Relaxed structures from a DFT study of these cases:
- a Si dangling bond (backed by two N and one O) with added SH near the interface of Si4O5N2 on Si(001)
- a Si dangling bond (backed by two N and one O) near the interface of Si4O5N2 on Si(001)

They can include metastable forms and reference structures, such as a clean host or a free molecule. Learned potentials proposed many of the starting structures, and made any amorphous part.

A periodic cell (H6N22O54SSi154), relaxed in r2SCAN:
237
Lattice="11.5491 0 0 0 11.5491 0 -0.5436 -0.5228 28.8671" pbc="T T T"
O 10.923 7.297 0.171
O 3.311 11.328 0.334
O 0.402 11.351 0.302
Si 10.308 11.421 0.502
Si 9.304 3.844 0.566
O 5.154 6.027 0.592
Si 4.953 11.26 0.639
Si 2.198 3.557 0.65
Si 4.574 7.537 0.664
Si 5.197 3.284 0.825
Si 9.48 7.449 1.014
Si 2.274 7.586 1.017
Si 1.851 11.352 1.125
Si 9.565 1.791 1.811
O 5.557 8.07 1.851
Si 5.476 5.235 2.035
Si 1.795 5.523 2.02
Si 9.557 9.582 1.962
Si 5.49 1.463 2.141
Si 1.84 1.829 2.232
Si 9.385 5.513 2.229
Si 5.54 9.663 2.293
Si 1.821 9.421 2.379
Si 7.589 1.721 3.264
Si 11.356 1.859 3.41
Si 7.394 5.602 3.415
Si 11.408 5.556 3.428
Si 7.622 9.651 3.392
Si 3.652 5.558 3.502
Si 11.342 9.454 3.514
Si 3.698 1.726 3.631
Si 3.691 9.565 3.74
Si 7.5 3.649 4.734
Si 7.502 7.606 4.703
Si 7.586 -0.067 4.818
Si 11.358 7.496 4.81
Si 11.365 11.447 4.78
Si 3.702 3.687 4.914
Si 11.381 3.701 4.859
Si 3.701 7.51 4.871
Si 3.644 11.447 5.049
Si 9.41 7.528 6.135
Si 9.48 -0.108 6.19
Si 1.749 3.681 6.233
Si 5.646 3.67 6.214
Si 9.417 3.699 6.161
Si 1.738 7.531 6.183
Si 5.643 7.552 6.182
Si 1.67 11.433 6.248
Si 5.66 11.424 6.218
Si 9.421 5.626 7.539
Si 1.712 9.473 7.528
Si 5.619 9.479 7.548
Si 9.447 9.476 7.506
Si 1.728 1.778 7.604
Si 5.628 1.764 7.59
Si 9.457 1.791 7.567
Si 1.747 5.626 7.574
Si 5.65 5.623 7.551
Si 3.68 1.75 8.915
Si 7.539 1.757 8.939
Si 11.371 1.776 8.948
Si 3.698 5.629 8.913
Si 7.535 5.626 8.947
Si 11.357 5.628 8.922
Si 3.65 9.494 8.865
Si 7.54 9.487 8.905
Si 11.361 9.483 8.896
Si 3.661 7.595 10.248
Si -0.169 -0.162 10.301
Si 3.66 -0.17 10.278
Si 7.527 -0.162 10.315
Si -0.168 3.688 10.284
Si 3.682 3.672 10.257
Si 7.524 3.677 10.273
Si -0.169 7.586 10.264
Si 7.534 7.58 10.275
Si 9.447 3.632 11.604
Si 1.77 3.652 11.637
Si 5.596 3.679 11.622
Si 1.749 7.559 11.65
Si 9.469 7.606 11.618
Si 5.583 7.659 11.601
Si 1.764 -0.172 11.681
Si 5.565 -0.16 11.654
Si 9.463 -0.155 11.671
Si 9.503 5.604 12.816
Si 5.536 5.691 12.834
Si 5.561 1.755 13.014
Si 1.757 5.586 12.958
Si 1.742 1.748 13.063
Si 9.447 1.754 13.051
Si 1.801 9.462 13.074
Si 5.613 9.524 13.1
Si 9.456 9.497 13.061
Si 7.534 5.756 13.994
Si -0.21 5.436 14.247
Si 3.696 5.672 14.303
Si 7.482 1.721 14.375
Si 3.672 1.809 14.437
Si -0.153 9.415 14.398
Si -0.19 1.694 14.45
Si 3.709 9.463 14.518
Si 7.56 9.632 14.49
Si 7.341 3.861 15.268
Si -0.131 7.361 15.531
Si 7.549 7.538 15.513
Si 3.614 3.807 15.745
Si -0.204 -0.257 15.829
Si 3.725 -0.104 15.819
Si -0.258 3.609 15.832
Si 3.726 7.479 15.861
Si 7.611 -0.019 16.052
Si 9.075 3.858 16.738
Si 5.633 4.448 16.779
Si 9.471 7.087 16.77
Si 5.801 6.807 16.861
Si 1.681 6.878 16.93
Si 1.734 0.169 17.029
H 1.715 1.668 17.035
Si 1.706 4.372 17.067
Si 5.571 -0.043 17.313
N 9.292 5.428 17.407
Si 9.646 -0.067 17.499
O 8.315 2.748 17.761
O 1.355 7.837 18.234
O 5.365 10.12 18.229
O 6.069 3.953 18.316
O 6.451 7.094 18.343
N 5.641 1.351 18.42
N 9.74 7.64 18.416
O 10.231 1.089 18.544
O 9.365 10.228 18.501
Si 6.911 2.591 18.589
O 1.978 3.709 18.554
Si 9.71 6.006 18.94
Si 1.831 -0.051 19.365
O 11.146 5.458 19.454
O 3.396 8.685 19.544
Si 9.325 8.915 19.452
N 3.548 -0.093 19.615
Si 4.415 9.951 19.561
Si 1.793 8.38 19.687
Si 4.533 1.33 19.788
Si 7.117 6.971 19.817
Si 10.857 1.322 20.043
N 1.034 1.491 19.955
Si 1.916 3.041 20.035
O 7.422 2.287 20.087
N 8.5 5.899 20.12
N 7.75 8.584 20.089
N 1.163 9.992 20.057
N 3.476 2.526 20.578
O 1.349 7.113 20.69
O 7.545 -0.337 20.807
Si 0.445 5.709 20.821
S 5.381 6.201 20.755
O 10.336 9.032 20.774
O 5.377 9.717 20.84
O 10.592 0.003 20.933
O 10.14 2.514 20.889
O 1.319 4.299 20.979
Si 6.981 9.718 21.099
Si 7.053 1.162 21.22
Si -0.125 10.193 21.188
N 5.371 1.165 21.334
Si 9.01 5.652 21.736
H 5.939 5.641 21.834
N 10.743 5.876 22.033
H 2.91 0.514 22.092
Si 3.884 1.609 22.074
O 8.61 4.162 22.234
Si 9.245 2.677 22.256
O 7.999 1.643 22.441
O 8.072 6.709 22.544
O 7.305 9.296 22.644
O 0.529 10.364 22.676
O 5.66 7.46 23.433
Si 7.243 7.839 23.35
O 3.959 2.045 23.646
O 10.169 2.459 23.556
H 1.235 4.719 23.748
Si 10.958 6.172 23.722
O 10.802 7.757 24.075
Si 1.006 10.896 24.161
N 0.859 5.471 24.312
O 2.515 -0.062 24.37
H 7.103 4.349 24.383
O 3.234 8.115 24.36
O 9.639 5.547 24.458
O 0.056 0.568 24.616
Si 4.708 7.535 24.729
Si 3.585 1.042 24.916
Si 10.489 1.683 24.934
N 7.857 7.764 24.946
N 0.878 9.498 25.138
N 7.104 4.973 25.177
Si 8.388 6.096 25.335
Si 10.905 8.766 25.349
O 4.916 0.272 25.429
O 4.593 6.045 25.401
O 9.793 9.931 25.434
O 9.211 0.938 25.599
Si 2.196 8.519 25.561
N 5.386 8.635 25.859
O 11.008 2.801 25.968
Si 1.35 5.559 25.967
N 7.278 10.565 26.037
O 3.035 1.96 26.13
Si 7.069 8.844 26.061
Si 5.731 5.159 26.181
O 1.807 7.088 26.22
Si 8.906 11.033 26.244
O 2.478 4.477 26.393
Si 5.935 -0.071 26.663
O 10.878 7.923 26.725
O 2.957 9.393 26.677
N 5.099 3.683 26.798
Si 3.404 3.294 27.013
N 0.008 5.263 27.012
N 8.875 6.156 26.959
Si 4.453 9.12 27.199
O 6.497 1.312 27.3
Si -0.392 3.622 27.345
O 6.296 6.05 27.428
Si 10.464 6.518 27.434
O 7.471 8.391 27.576
O 9.237 11.03 27.836
Si 6.082 2.762 27.931
N 5.104 10.557 27.898
Si 7.633 6.801 27.964
O 0.727 2.834 28.194
O 4.374 7.904 28.242
O 9.891 3.592 28.315
O 7.433 3.459 28.481
H 1.218 7.309 28.527
N 3.192 2.989 28.728

A periodic cell (H6N22O54SSi154), relaxed in r2SCAN:
237
Lattice="11.5491 0 0 0 11.5491 0 -0.5436 -0.5228 28.8671" pbc="T T T"
O 10.922 7.298 0.17
O 3.312 11.329 0.34
O 0.403 11.351 0.305
Si 10.308 11.422 0.503
Si 9.304 3.845 0.566
O 5.153 6.029 0.596
Si 4.954 11.263 0.645
Si 2.198 3.559 0.651
Si 4.572 7.538 0.67
Si 5.197 3.286 0.825
Si 9.479 7.449 1.014
Si 2.272 7.587 1.02
Si 1.851 11.353 1.129
Si 9.565 1.792 1.811
O 5.554 8.07 1.858
Si 5.475 5.236 2.038
Si 1.795 5.523 2.022
Si 9.557 9.582 1.963
Si 5.49 1.467 2.144
Si 1.84 1.831 2.234
Si 9.386 5.514 2.229
Si 5.54 9.665 2.297
Si 1.821 9.422 2.382
Si 7.59 1.722 3.266
Si 11.355 1.86 3.411
Si 7.395 5.602 3.416
Si 11.408 5.556 3.429
Si 7.623 9.651 3.393
Si 3.652 5.559 3.505
Si 11.341 9.455 3.515
Si 3.698 1.728 3.633
Si 3.691 9.566 3.743
Si 7.5 3.65 4.735
Si 7.502 7.607 4.705
Si 7.586 -0.066 4.819
Si 11.358 7.497 4.812
Si 11.365 11.448 4.781
Si 3.702 3.688 4.916
Si 11.381 3.702 4.86
Si 3.701 7.511 4.873
Si 3.644 11.449 5.05
Si 9.41 7.529 6.136
Si 9.48 -0.107 6.191
Si 1.749 3.682 6.235
Si 5.647 3.671 6.215
Si 9.417 3.699 6.163
Si 1.738 7.531 6.184
Si 5.643 7.552 6.183
Si 1.67 11.434 6.249
Si 5.66 11.425 6.22
Si 9.421 5.627 7.54
Si 1.712 9.473 7.529
Si 5.62 9.479 7.548
Si 9.447 9.476 7.506
Si 1.728 1.778 7.605
Si 5.628 1.765 7.591
Si 9.457 1.791 7.568
Si 1.747 5.626 7.575
Si 5.651 5.623 7.552
Si 3.68 1.75 8.916
Si 7.539 1.757 8.94
Si 11.371 1.776 8.948
Si 3.698 5.629 8.914
Si 7.536 5.626 8.948
Si 11.357 5.628 8.923
Si 3.65 9.494 8.866
Si 7.541 9.487 8.906
Si 11.362 9.483 8.896
Si 3.661 7.595 10.248
Si -0.169 -0.162 10.302
Si 3.66 -0.17 10.278
Si 7.527 -0.162 10.315
Si -0.167 3.688 10.285
Si 3.683 3.671 10.257
Si 7.525 3.677 10.274
Si -0.169 7.586 10.264
Si 7.535 7.58 10.276
Si 9.448 3.63 11.604
Si 1.771 3.652 11.636
Si 5.596 3.678 11.622
Si 1.749 7.558 11.65
Si 9.47 7.605 11.619
Si 5.584 7.658 11.602
Si 1.764 -0.172 11.681
Si 5.566 -0.16 11.655
Si 9.464 -0.155 11.671
Si 9.504 5.602 12.815
Si 5.537 5.689 12.833
Si 5.562 1.754 13.015
Si 1.758 5.585 12.957
Si 1.742 1.748 13.063
Si 9.447 1.753 13.053
Si 1.8 9.462 13.073
Si 5.614 9.523 13.1
Si 9.457 9.497 13.061
Si 7.536 5.753 13.992
Si -0.209 5.435 14.247
Si 3.696 5.67 14.301
Si 7.482 1.719 14.377
Si 3.672 1.808 14.438
Si -0.153 9.415 14.399
Si -0.189 1.694 14.45
Si 3.71 9.462 14.516
Si 7.561 9.63 14.49
Si 7.34 3.859 15.268
Si -0.131 7.359 15.53
Si 7.552 7.535 15.509
Si 3.614 3.807 15.744
Si -0.202 -0.256 15.828
Si 3.725 -0.106 15.819
Si -0.259 3.608 15.833
Si 3.728 7.478 15.858
Si 7.611 -0.023 16.054
Si 9.073 3.856 16.74
Si 5.632 4.448 16.778
Si 9.472 7.083 16.771
Si 5.803 6.807 16.856
Si 1.683 6.879 16.927
Si 1.736 0.168 17.029
H 1.718 1.667 17.038
Si 1.706 4.37 17.067
Si 5.57 -0.047 17.314
N 9.292 5.425 17.409
Si 9.65 -0.067 17.499
O 8.312 2.745 17.761
O 1.365 7.846 18.229
O 5.357 10.114 18.23
O 6.065 3.95 18.315
O 6.462 7.108 18.331
N 5.639 1.346 18.423
N 9.746 7.636 18.417
O 10.232 1.09 18.544
O 9.378 10.226 18.498
Si 6.907 2.589 18.59
O 1.979 3.708 18.554
Si 9.711 6.002 18.942
Si 1.83 -0.051 19.366
Si 9.333 8.913 19.45
O 11.148 5.454 19.454
N 3.547 -0.1 19.623
O 3.401 8.669 19.575
Si 4.416 9.949 19.568
Si 1.785 8.38 19.689
Si 4.534 1.325 19.791
Si 7.123 6.977 19.805
Si 10.856 1.321 20.045
N 1.034 1.488 19.956
Si 1.918 3.038 20.035
O 7.416 2.29 20.089
N 8.5 5.9 20.12
N 7.755 8.589 20.081
N 1.163 9.991 20.058
H 4.617 6.941 20.465
N 3.477 2.522 20.576
O 1.356 7.106 20.686
O 7.541 -0.334 20.8
Si 0.443 5.703 20.824
O 10.341 9.029 20.774
O 5.385 9.692 20.838
O 10.592 0 20.933
O 10.14 2.512 20.89
S 5.55 6.074 20.895
O 1.323 4.297 20.979
Si 6.991 9.717 21.098
Si 7.051 1.164 21.221
Si -0.124 10.193 21.192
N 5.37 1.158 21.337
Si 9.01 5.654 21.74
N 10.746 5.874 22.034
H 2.907 0.519 22.095
Si 3.885 1.611 22.078
O 8.614 4.164 22.234
Si 9.244 2.679 22.259
O 8 1.641 22.44
O 8.101 6.718 22.563
O 7.321 9.297 22.639
O 0.532 10.364 22.678
O 5.655 7.499 23.438
Si 7.244 7.839 23.35
O 3.959 2.045 23.649
O 10.17 2.458 23.556
Si 10.96 6.175 23.724
H 1.239 4.724 23.752
O 10.804 7.762 24.07
Si 1.006 10.897 24.166
H 7.058 4.418 24.333
N 0.863 5.478 24.313
O 2.515 -0.061 24.373
O 3.232 8.122 24.366
O 9.646 5.55 24.467
O 0.055 0.569 24.617
Si 4.708 7.545 24.735
Si 3.585 1.044 24.92
Si 10.488 1.684 24.935
N 7.855 7.767 24.95
N 0.876 9.501 25.142
N 7.104 4.974 25.176
Si 8.387 6.098 25.335
Si 10.903 8.768 25.348
O 4.914 0.273 25.433
O 4.594 6.051 25.399
O 9.792 9.934 25.433
O 9.211 0.94 25.601
Si 2.194 8.523 25.568
N 5.383 8.639 25.87
O 11.009 2.801 25.968
Si 1.35 5.563 25.97
N 7.277 10.566 26.041
O 3.034 1.963 26.132
Si 7.067 8.845 26.065
Si 5.731 5.164 26.179
O 1.806 7.091 26.227
Si 8.905 11.035 26.246
O 2.478 4.481 26.396
Si 5.935 -0.069 26.667
O 10.873 7.921 26.721
O 2.954 9.396 26.686
N 5.098 3.687 26.799
Si 3.404 3.298 27.014
N 0.007 5.264 27.014
N 8.871 6.153 26.961
Si 4.45 9.124 27.207
O 6.497 1.315 27.301
Si -0.392 3.623 27.346
O 6.294 6.049 27.431
Si 10.46 6.517 27.432
O 7.471 8.392 27.579
O 9.238 11.03 27.837
Si 6.082 2.766 27.93
N 5.104 10.562 27.904
Si 7.631 6.801 27.965
O 0.726 2.834 28.196
O 9.891 3.591 28.315
O 4.373 7.909 28.251
O 7.432 3.462 28.483
H 1.216 7.31 28.53
N 3.192 2.991 28.73

A periodic cell (H6N22O54SSi154), relaxed in r2SCAN:
237
Lattice="11.5491 0 0 0 11.5491 0 -0.5436 -0.5228 28.8671" pbc="T T T"
O 10.936 7.296 0.17
O 0.417 11.349 0.306
O 3.326 11.327 0.34
Si 10.323 11.419 0.503
Si 9.318 3.843 0.567
O 5.168 6.027 0.596
Si 4.968 11.261 0.645
Si 2.212 3.556 0.651
Si 4.587 7.536 0.67
Si 5.212 3.283 0.825
Si 9.493 7.447 1.014
Si 2.287 7.584 1.021
Si 1.865 11.35 1.129
Si 9.579 1.79 1.812
O 5.568 8.068 1.859
Si 5.49 5.233 2.038
Si 1.809 5.52 2.023
Si 9.571 9.58 1.963
Si 5.505 1.465 2.145
Si 1.854 1.828 2.234
Si 9.4 5.511 2.23
Si 5.554 9.663 2.298
Si 1.835 9.419 2.383
Si 7.604 1.72 3.266
Si 11.37 1.858 3.412
Si 7.409 5.6 3.416
Si 11.422 5.553 3.43
Si 7.637 9.649 3.394
Si 3.666 5.557 3.505
Si 11.356 9.452 3.516
Si 3.712 1.725 3.634
Si 3.705 9.564 3.744
Si 7.514 3.647 4.736
Si 7.516 7.604 4.705
Si 7.6 -0.069 4.819
Si 11.372 7.494 4.812
Si 11.379 11.446 4.782
Si 3.715 3.686 4.916
Si 11.395 3.699 4.861
Si 3.715 7.509 4.873
Si 3.658 11.447 5.051
Si 9.424 7.526 6.137
Si 9.494 -0.11 6.192
Si 1.763 3.679 6.235
Si 5.66 3.668 6.215
Si 9.431 3.697 6.163
Si 1.752 7.529 6.185
Si 5.657 7.55 6.184
Si 1.684 11.431 6.25
Si 5.674 11.422 6.22
Si 9.435 5.624 7.541
Si 1.726 9.471 7.53
Si 5.634 9.477 7.549
Si 9.461 9.474 7.507
Si 1.742 1.776 7.606
Si 5.642 1.762 7.592
Si 9.471 1.788 7.569
Si 1.761 5.624 7.576
Si 5.664 5.621 7.553
Si 3.694 1.747 8.916
Si -0.164 1.773 8.949
Si 7.553 1.754 8.94
Si 3.712 5.626 8.915
Si 7.55 5.624 8.949
Si 11.371 5.626 8.924
Si 3.664 9.491 8.866
Si 7.555 9.485 8.906
Si 11.376 9.481 8.897
Si 3.675 7.592 10.249
Si -0.155 -0.164 10.302
Si 3.674 -0.173 10.279
Si 7.541 -0.164 10.316
Si -0.153 3.685 10.285
Si 3.697 3.669 10.258
Si 7.538 3.674 10.274
Si -0.155 7.584 10.265
Si 7.548 7.578 10.276
Si 1.784 3.649 11.637
Si 9.461 3.628 11.605
Si 5.61 3.675 11.623
Si 9.483 7.603 11.62
Si 5.598 7.656 11.602
Si 1.778 -0.175 11.682
Si 5.579 -0.163 11.655
Si 9.478 -0.158 11.672
Si 1.763 7.556 11.65
Si 9.518 5.6 12.815
Si 5.551 5.687 12.834
Si 5.576 1.752 13.016
Si 1.771 5.583 12.958
Si 1.756 1.745 13.064
Si 9.461 1.751 13.054
Si 1.814 9.46 13.074
Si 5.627 9.521 13.101
Si 9.471 9.494 13.062
Si 7.549 5.751 13.993
Si -0.196 5.433 14.248
Si 3.71 5.668 14.302
Si 7.496 1.716 14.378
Si 3.686 1.806 14.439
Si -0.139 9.412 14.4
Si -0.175 1.692 14.451
Si 3.723 9.46 14.517
Si 7.575 9.628 14.49
Si 7.354 3.857 15.269
Si -0.117 7.357 15.532
Si 7.566 7.532 15.51
Si 3.628 3.805 15.745
Si -0.189 -0.258 15.829
Si 3.739 -0.108 15.82
Si -0.245 3.606 15.834
Si 3.742 7.476 15.858
Si 7.625 -0.025 16.055
Si 9.087 3.854 16.741
Si 5.646 4.447 16.78
Si 9.486 7.081 16.772
Si 5.817 6.806 16.857
Si 1.697 6.877 16.928
Si 1.749 0.166 17.03
H 1.731 1.665 17.038
Si 1.72 4.368 17.068
Si 5.583 -0.049 17.315
N 9.305 5.423 17.41
Si 9.663 -0.069 17.5
O 8.325 2.743 17.762
O 1.38 7.845 18.23
O 5.371 10.113 18.232
O 6.08 3.949 18.316
O 6.477 7.108 18.332
N 5.653 1.344 18.423
N 9.759 7.634 18.418
O 10.245 1.087 18.546
O 9.39 10.223 18.5
Si 6.921 2.587 18.591
O 1.992 3.705 18.555
Si 9.724 6 18.943
Si 1.844 -0.053 19.367
O 11.161 5.452 19.455
Si 9.345 8.911 19.451
N 3.56 -0.102 19.624
O 3.415 8.668 19.579
Si 4.43 9.947 19.569
Si 1.799 8.379 19.69
Si 4.547 1.324 19.792
Si 7.135 6.975 19.806
Si 10.869 1.319 20.046
N 1.047 1.487 19.957
Si 1.931 3.037 20.036
O 7.429 2.289 20.09
N 8.512 5.897 20.122
N 7.768 8.586 20.084
N 1.176 9.99 20.059
H 4.639 6.965 20.521
N 3.49 2.52 20.577
O 1.369 7.104 20.687
O 7.554 -0.336 20.801
Si 0.457 5.701 20.824
O 10.354 9.028 20.775
O 5.398 9.689 20.84
O 10.605 -0.001 20.934
O 10.153 2.511 20.89
S 5.564 6.065 20.895
O 1.337 4.295 20.98
Si 7.005 9.716 21.1
Si 7.065 1.163 21.222
Si -0.111 10.191 21.193
N 5.383 1.157 21.338
Si 9.024 5.653 21.741
N 10.761 5.872 22.035
H 2.92 0.518 22.096
Si 3.898 1.609 22.078
O 8.627 4.163 22.236
Si 9.258 2.677 22.26
O 8.014 1.64 22.441
O 8.12 6.719 22.566
O 7.335 9.297 22.642
O 0.546 10.363 22.679
O 5.67 7.497 23.437
Si 7.259 7.838 23.351
O 3.973 2.043 23.65
O 10.184 2.456 23.557
Si 10.974 6.173 23.725
H 1.259 4.727 23.75
O 10.818 7.761 24.069
Si 1.021 10.895 24.166
H 7.072 4.418 24.332
N 0.877 5.476 24.314
O 2.53 -0.063 24.374
O 3.246 8.12 24.367
O 9.662 5.548 24.47
O 0.07 0.567 24.618
Si 4.723 7.543 24.734
Si 3.6 1.042 24.921
Si 10.502 1.682 24.936
N 7.869 7.765 24.951
N 0.891 9.498 25.143
N 7.12 4.972 25.176
Si 8.402 6.096 25.336
Si 10.917 8.765 25.348
O 4.929 0.27 25.434
O 4.61 6.049 25.398
O 9.806 9.931 25.434
O 9.225 0.937 25.601
Si 2.209 8.521 25.569
N 5.397 8.637 25.87
O 11.023 2.8 25.969
Si 1.365 5.56 25.971
N 7.292 10.564 26.042
O 3.049 1.96 26.134
Si 7.081 8.842 26.066
Si 5.746 5.161 26.179
O 1.822 7.089 26.229
Si 8.919 11.032 26.246
O 2.492 4.478 26.396
Si 5.949 -0.071 26.667
O 10.887 7.918 26.721
O 2.969 9.394 26.686
N 5.113 3.685 26.799
Si 3.419 3.296 27.015
N 0.022 5.262 27.014
N 8.885 6.151 26.962
Si 4.465 9.122 27.207
O 6.511 1.313 27.301
Si -0.377 3.62 27.346
O 6.309 6.047 27.432
Si 10.475 6.515 27.433
O 7.485 8.389 27.58
O 9.253 11.028 27.838
Si 6.096 2.764 27.93
N 5.118 10.56 27.904
Si 7.645 6.799 27.966
O 0.741 2.832 28.196
O 9.906 3.59 28.317
O 4.387 7.907 28.252
O 7.447 3.46 28.484
H 1.23 7.309 28.531
N 3.207 2.989 28.73

A periodic cell (H6N22O54SSi154), relaxed in r2SCAN:
237
Lattice="11.5491 0 0 0 11.5491 0 -0.5436 -0.5228 28.8671" pbc="T T T"
O 10.921 7.303 0.173
O 3.31 11.33 0.338
O 0.401 11.354 0.309
Si 10.307 11.425 0.508
Si 9.304 3.849 0.57
O 5.154 6.032 0.598
Si 4.953 11.264 0.641
Si 2.199 3.563 0.653
Si 4.573 7.542 0.667
Si 5.199 3.291 0.827
Si 9.477 7.452 1.017
Si 2.273 7.591 1.021
Si 1.851 11.356 1.13
Si 9.563 1.795 1.815
O 5.555 8.075 1.854
Si 5.475 5.24 2.041
Si 1.794 5.527 2.025
Si 9.555 9.585 1.967
Si 5.489 1.469 2.143
Si 1.84 1.834 2.235
Si 9.384 5.517 2.234
Si 5.538 9.668 2.297
Si 1.82 9.425 2.385
Si 7.587 1.725 3.269
Si 11.355 1.864 3.415
Si 7.393 5.607 3.421
Si 11.407 5.56 3.433
Si 7.62 9.655 3.397
Si 3.651 5.563 3.508
Si 11.34 9.458 3.519
Si 3.698 1.73 3.635
Si 3.69 9.569 3.745
Si 7.497 3.653 4.739
Si 7.499 7.611 4.71
Si 7.584 -0.062 4.823
Si 11.356 7.5 4.816
Si 11.363 11.451 4.785
Si 3.699 3.691 4.919
Si 11.379 3.705 4.864
Si 3.699 7.514 4.877
Si 3.642 11.452 5.053
Si 9.407 7.532 6.141
Si 9.478 -0.104 6.196
Si 1.747 3.685 6.239
Si 5.644 3.674 6.22
Si 9.415 3.702 6.167
Si 1.735 7.534 6.189
Si 5.64 7.556 6.189
Si 5.657 11.428 6.224
Si 1.668 -0.112 6.254
Si 9.418 5.63 7.546
Si 1.709 9.477 7.535
Si 9.443 9.48 7.512
Si 1.725 1.782 7.611
Si 5.624 1.768 7.597
Si 9.454 1.795 7.574
Si 1.743 5.629 7.581
Si 5.646 5.627 7.558
Si 5.616 9.483 7.554
Si 3.676 1.754 8.923
Si 7.535 1.76 8.946
Si 3.694 5.632 8.921
Si 11.354 5.631 8.929
Si 3.646 9.497 8.872
Si 7.537 9.491 8.912
Si 11.358 9.486 8.902
Si 11.367 1.78 8.956
Si 7.532 5.63 8.954
Si -0.173 -0.16 10.309
Si 3.655 -0.166 10.285
Si 7.522 -0.159 10.322
Si -0.172 3.692 10.293
Si 3.678 3.675 10.266
Si 7.52 3.681 10.281
Si -0.173 7.589 10.271
Si 3.656 7.598 10.256
Si 7.53 7.584 10.282
Si 9.442 3.635 11.613
Si 1.765 3.655 11.647
Si 5.591 3.683 11.631
Si 9.464 7.609 11.627
Si 5.579 7.662 11.61
Si 1.76 -0.171 11.689
Si 5.561 -0.157 11.662
Si 9.459 -0.153 11.678
Si 1.744 7.562 11.658
Si 9.496 5.607 12.826
Si 5.531 5.695 12.843
Si 5.556 1.758 13.022
Si 1.752 5.59 12.967
Si 1.735 1.748 13.072
Si 9.442 1.756 13.059
Si 1.797 9.464 13.084
Si 5.607 9.527 13.109
Si 9.451 9.5 13.07
Si 7.528 5.762 14.007
Si -0.216 5.439 14.257
Si 3.691 5.677 14.313
Si 7.477 1.721 14.383
Si 3.666 1.806 14.445
Si -0.158 9.418 14.406
Si -0.197 1.694 14.461
Si 3.706 9.463 14.53
Si 7.554 9.636 14.499
Si 7.339 3.861 15.275
Si -0.137 7.365 15.539
Si 7.544 7.545 15.528
Si 3.601 3.806 15.746
Si -0.212 -0.256 15.841
Si 3.72 -0.105 15.832
Si -0.266 3.611 15.841
Si 3.724 7.48 15.878
Si 7.604 -0.016 16.062
Si 9.069 3.867 16.751
Si 5.621 4.443 16.771
Si 9.467 7.095 16.782
Si 5.803 6.798 16.877
Si 1.675 6.884 16.94
Si 1.728 0.17 17.039
H 1.71 1.67 17.043
Si 1.698 4.376 17.073
Si 5.565 -0.042 17.327
N 9.293 5.436 17.414
Si 9.636 -0.066 17.512
O 8.299 2.763 17.774
O 1.349 7.843 18.242
O 6.042 3.962 18.329
O 5.364 10.124 18.251
N 5.632 1.356 18.43
O 6.475 7.004 18.363
N 9.735 7.649 18.426
O 9.342 10.234 18.516
O 10.221 1.093 18.552
Si 6.896 2.599 18.601
O 1.977 3.714 18.559
Si 9.708 6.014 18.949
Si 1.823 -0.048 19.376
O 11.147 5.465 19.455
Si 9.309 8.917 19.464
N 3.54 -0.09 19.63
O 3.386 8.694 19.556
Si 4.408 9.953 19.581
Si 1.784 8.385 19.698
Si 4.525 1.332 19.799
H 5.263 5.361 19.896
Si 7.106 6.969 19.854
N 1.026 1.496 19.962
Si 1.909 3.046 20.041
Si 10.848 1.329 20.052
O 7.403 2.308 20.101
N 8.502 5.904 20.128
N 7.727 8.587 20.101
N 1.149 9.997 20.066
N 3.474 2.539 20.579
O 1.342 7.118 20.698
O 7.531 -0.322 20.802
Si 0.439 5.713 20.827
O 10.318 9.041 20.786
O 10.582 0.01 20.941
O 10.13 2.522 20.894
O 5.369 9.717 20.863
O 1.316 4.304 20.983
S 5.457 6.16 20.963
Si 6.975 9.734 21.111
Si 7.043 1.176 21.231
Si -0.137 10.199 21.198
N 5.362 1.17 21.346
Si 9.004 5.656 21.746
N 10.742 5.877 22.037
H 2.892 0.544 22.099
Si 3.879 1.627 22.084
Si 9.24 2.685 22.268
O 8.611 4.171 22.254
O 7.995 1.648 22.448
O 8.1 6.745 22.55
O 7.323 9.322 22.653
O 0.521 10.374 22.684
O 5.675 7.498 23.418
Si 7.264 7.862 23.36
O 10.171 2.456 23.56
O 3.957 2.056 23.657
H 1.253 4.743 23.743
Si 10.96 6.18 23.724
O 10.804 7.767 24.072
Si 1.006 10.903 24.169
H 7.054 4.445 24.315
N 0.861 5.48 24.315
O 2.516 -0.056 24.373
O 3.24 8.122 24.356
O 9.646 5.558 24.467
O 0.058 0.573 24.631
Si 4.717 7.545 24.716
Si 3.585 1.048 24.923
Si 10.488 1.687 24.941
N 7.866 7.775 24.957
N 0.881 9.501 25.14
N 7.109 4.977 25.173
Si 8.39 6.1 25.339
Si 10.907 8.771 25.349
O 4.915 0.276 25.433
O 4.603 6.051 25.381
O 9.797 9.939 25.438
O 9.211 0.944 25.607
Si 2.201 8.523 25.559
N 5.389 8.637 25.859
O 11.005 2.808 25.973
Si 1.352 5.566 25.97
N 7.279 10.569 26.044
O 3.034 1.964 26.139
Si 7.07 8.849 26.07
Si 5.734 5.165 26.174
O 1.814 7.094 26.223
Si 8.907 11.038 26.25
O 2.48 4.484 26.395
Si 5.935 -0.066 26.667
O 10.876 7.925 26.723
O 2.961 9.398 26.675
N 5.1 3.691 26.798
Si 3.406 3.301 27.016
N 0.01 5.27 27.016
N 8.872 6.156 26.965
Si 4.455 9.122 27.199
O 6.494 1.317 27.304
Si -0.39 3.628 27.35
O 6.295 6.05 27.427
Si 10.462 6.522 27.436
O 7.467 8.393 27.584
O 9.237 11.032 27.842
Si 6.083 2.771 27.93
N 5.105 10.559 27.901
Si 7.63 6.802 27.968
O 0.729 2.839 28.196
O 4.373 7.907 28.244
O 9.896 3.6 28.326
O 7.436 3.464 28.481
H 1.215 7.315 28.532
N 3.194 2.997 28.732
